Relaxed surfaces of Al7Zn2Ni9 (P-31m)

Miller indices refer to the conventional cell with roughly a = 7.0 Å, c = 5.0 Å. A slab's termination, or an adsorbate's site, needn't be the most stable one. Unless it was free, the lattice is the bulk crystal's, which may come from another functional.

A (10-10) slab (14 Al, 18 Ni and 4 Zn atoms), relaxed in r2SCAN:
36
Lattice="4.9606 0 0 0 7.0025 0 0 0 24.0991" pbc="T T F"
Al 1.65 1.177 6.923
Zn 0 3.501 6.886
Al 3.311 5.826 6.923
Ni 4.133 1.136 7.103
Ni 2.48 3.501 7.113
Ni 0.828 5.866 7.103
Al 0 0 9.019
Ni 2.48 0 9.048
Ni 0.837 2.324 9.025
Al 3.316 2.334 9.011
Al 1.645 4.668 9.011
Ni 4.123 4.679 9.025
Ni 4.108 1.161 11.007
Ni 2.48 3.501 11.023
Ni 0.853 5.842 11.007
Al 1.634 1.172 11.05
Zn 0 3.501 11.051
Al 3.327 5.83 11.05
Zn 0 0 13.048
Al 3.327 2.329 13.049
Al 1.634 4.673 13.049
Ni 2.48 0 13.076
Ni 0.853 2.34 13.092
Ni 4.108 4.662 13.092
Al 1.645 1.167 15.088
Ni 4.123 1.177 15.074
Al 0 3.501 15.08
Ni 2.48 3.501 15.052
Ni 0.837 5.825 15.074
Al 3.316 5.836 15.088
Ni 2.48 0 16.986
Ni 0.828 2.365 16.997
Ni 4.133 4.638 16.997
Zn 0 0 17.213
Al 3.311 2.325 17.176
Al 1.65 4.678 17.176

A (10-10) slab with H added as an adsorbate (28 Al, 1 H, 36 Ni and 8 Zn atoms), relaxed in r2SCAN with the first 36 atoms held:
73
Lattice="4.9606 7.0025 0 -4.9606 7.0025 0 0 0 24.0991" pbc="T T F"
Zn 0 3.501 5.636
Zn 0 10.504 5.636
Al -1.65 5.826 5.673
Al 3.311 5.826 5.673
Al -3.311 8.179 5.673
Al 1.65 8.179 5.673
Ni -2.48 3.501 5.863
Ni 2.48 3.501 5.863
Ni -4.133 5.866 5.853
Ni 0.828 5.866 5.853
Ni -0.828 8.139 5.853
Ni 4.133 8.139 5.853
Al 0 0 7.769
Al -1.645 2.334 7.761
Ni 0.837 2.324 7.775
Ni -0.837 4.679 7.775
Al 1.645 4.668 7.761
Ni -2.48 7.002 7.798
Al 0 7.002 7.769
Ni 2.48 7.002 7.798
Al -1.645 9.337 7.761
Ni 0.837 9.326 7.775
Ni -0.837 11.681 7.775
Al 1.645 11.671 7.761
Ni -2.48 3.501 9.773
Zn 0 3.501 9.801
Ni 2.48 3.501 9.773
Ni -4.108 5.842 9.757
Al -1.634 5.83 9.8
Ni 0.853 5.842 9.757
Al 3.327 5.83 9.8
Al -3.327 8.175 9.8
Ni -0.853 8.163 9.757
Al 1.634 8.175 9.8
Ni 4.108 8.163 9.757
Zn 0 10.504 9.801
Al -1.638 2.328 11.803
Ni 0.844 2.35 11.825
Al 1.633 4.671 11.805
Ni -2.475 6.988 11.814
Zn -0.001 7.001 11.802
Ni 2.484 7 11.822
Al -1.638 9.33 11.795
Ni 0.845 9.34 11.837
Ni -0.858 11.662 11.846
Al 1.63 11.674 11.805
Zn 0.001 14.002 11.795
Ni -0.857 4.662 11.85
Al 0.001 3.491 13.849
Ni 0.827 5.818 13.822
Al 3.3 5.831 13.839
Al -3.323 8.165 13.787
Ni -0.856 8.18 13.826
Al 1.64 8.165 13.83
Ni 4.127 8.174 13.826
Ni -2.48 10.486 13.814
Al 0.007 10.504 13.827
Ni 2.48 10.499 13.805
Ni 0.828 12.834 13.838
Al -1.656 5.836 13.863
Ni 2.45 7.004 15.737
Ni 0.841 9.36 15.744
Ni -0.833 11.633 15.746
Ni 0.87 2.296 15.774
Ni -0.827 4.629 15.761
Ni -2.546 7.068 15.763
Al -1.643 2.319 15.915
Al -3.31 4.679 15.917
Al 1.643 4.671 15.911
Zn -0.022 7.001 15.945
Al -1.602 9.346 15.907
Zn 4.896 6.97 15.955
H -3.13 8.305 16.729

A (10-10) slab with H added as an adsorbate (28 Al, 1 H, 36 Ni and 8 Zn atoms), relaxed in r2SCAN with the first 36 atoms held:
73
Lattice="4.9606 7.0025 0 -4.9606 7.0025 0 0 0 24.0991" pbc="T T F"
Zn 0 3.501 5.636
Zn 0 10.504 5.636
Al -1.65 5.826 5.673
Al 3.311 5.826 5.673
Al -3.311 8.179 5.673
Al 1.65 8.179 5.673
Ni -2.48 3.501 5.863
Ni 2.48 3.501 5.863
Ni -4.133 5.866 5.853
Ni 0.828 5.866 5.853
Ni -0.828 8.139 5.853
Ni 4.133 8.139 5.853
Al 0 0 7.769
Al -1.645 2.334 7.761
Ni 0.837 2.324 7.775
Ni -0.837 4.679 7.775
Al 1.645 4.668 7.761
Ni -2.48 7.002 7.798
Al 0 7.002 7.769
Ni 2.48 7.002 7.798
Al -1.645 9.337 7.761
Ni 0.837 9.326 7.775
Ni -0.837 11.681 7.775
Al 1.645 11.671 7.761
Ni -2.48 3.501 9.773
Zn 0 3.501 9.801
Ni 2.48 3.501 9.773
Ni -4.108 5.842 9.757
Al -1.634 5.83 9.8
Ni 0.853 5.842 9.757
Al 3.327 5.83 9.8
Al -3.327 8.175 9.8
Ni -0.853 8.163 9.757
Al 1.634 8.175 9.8
Ni 4.108 8.163 9.757
Zn 0 10.504 9.801
Al -1.637 2.327 11.795
Ni 0.854 2.327 11.831
Ni -0.862 4.67 11.831
Al 1.629 4.67 11.798
Ni -2.485 7.001 11.831
Zn -0.003 7.001 11.803
Ni 2.477 6.999 11.824
Zn 4.955 6.999 11.803
Al -1.638 9.33 11.803
Ni 0.852 9.343 11.834
Ni -0.861 11.66 11.836
Al 1.63 11.673 11.803
Ni -2.474 3.494 13.807
Al -0.007 3.497 13.79
Ni 2.461 3.494 13.811
Ni 0.829 5.807 13.837
Al 3.319 5.835 13.831
Ni -0.852 8.18 13.825
Al 1.626 8.159 13.828
Ni 4.113 8.189 13.832
Al -0.007 10.499 13.827
Ni 0.838 12.819 13.824
Al -1.649 5.83 13.855
Al -3.328 8.165 13.86
Ni 2.472 7.002 15.73
Ni 0.808 9.358 15.745
Ni -0.821 11.636 15.746
Ni 0.789 2.426 15.774
Ni -0.797 4.579 15.775
Ni -2.489 6.993 15.753
Al 1.695 4.706 15.9
Zn 4.954 7.003 15.949
Al -1.663 9.323 15.92
Al 3.25 9.293 15.898
Al 1.645 11.671 15.914
Zn -0.011 6.993 15.951
H -0.223 3.34 16.743

A (10-10) slab with CH3 added as an adsorbate (28 Al, 1 C, 3 H, 36 Ni and 8 Zn atoms), relaxed in r2SCAN with the first 36 atoms held:
76
Lattice="4.9606 7.0025 0 -4.9606 7.0025 0 0 0 24.0991" pbc="T T F"
Zn 0 3.501 5.636
Zn 0 10.504 5.636
Al -1.65 5.826 5.673
Al 3.311 5.826 5.673
Al -3.311 8.179 5.673
Al 1.65 8.179 5.673
Ni -2.48 3.501 5.863
Ni 2.48 3.501 5.863
Ni -4.133 5.866 5.853
Ni 0.828 5.866 5.853
Ni -0.828 8.139 5.853
Ni 4.133 8.139 5.853
Al 0 0 7.769
Al -1.645 2.334 7.761
Ni 0.837 2.324 7.775
Ni -0.837 4.679 7.775
Al 1.645 4.668 7.761
Ni -2.48 7.002 7.798
Al 0 7.002 7.769
Ni 2.48 7.002 7.798
Al -1.645 9.337 7.761
Ni 0.837 9.326 7.775
Ni -0.837 11.681 7.775
Al 1.645 11.671 7.761
Ni -2.48 3.501 9.773
Zn 0 3.501 9.801
Ni 2.48 3.501 9.773
Ni -4.108 5.842 9.757
Al -1.634 5.83 9.8
Ni 0.853 5.842 9.757
Al 3.327 5.83 9.8
Al -3.327 8.175 9.8
Ni -0.853 8.163 9.757
Al 1.634 8.175 9.8
Ni 4.108 8.163 9.757
Zn 0 10.504 9.801
Al -1.645 2.332 11.802
Ni -0.856 4.649 11.838
Al 1.624 4.668 11.798
Ni -2.492 7.005 11.827
Zn -0.009 6.996 11.799
Ni 2.471 7.001 11.809
Al -1.643 9.321 11.803
Ni 0.845 9.337 11.84
Ni -0.856 11.654 11.828
Al 1.631 11.67 11.796
Zn -0.002 13.993 11.798
Ni 0.844 2.331 11.867
Ni -0.834 1.176 13.799
Ni 2.459 3.495 13.797
Al -1.656 5.827 13.821
Ni 0.818 5.811 13.83
Al 3.305 5.829 13.807
Ni -0.848 8.16 13.842
Al 1.651 8.16 13.822
Al -0.027 10.491 13.814
Ni 2.459 10.511 13.822
Ni 0.84 12.811 13.831
Al -0.024 3.51 13.872
Al -3.309 8.147 13.886
Ni 2.511 6.975 15.724
Ni 0.83 9.374 15.727
Ni -0.851 11.65 15.724
Ni 0.814 2.361 15.765
Ni -0.87 4.705 15.833
Ni -2.404 6.946 15.823
Zn 0.001 0 15.911
Al 1.643 4.666 15.908
Zn 0.09 7.047 15.896
Al -1.657 9.337 15.902
Al 3.308 9.299 15.879
Al 1.589 11.654 15.901
C -2.155 5.507 17.472
H -1.19 5.108 17.835
H -2.199 6.564 17.802
H -2.921 4.993 18.07
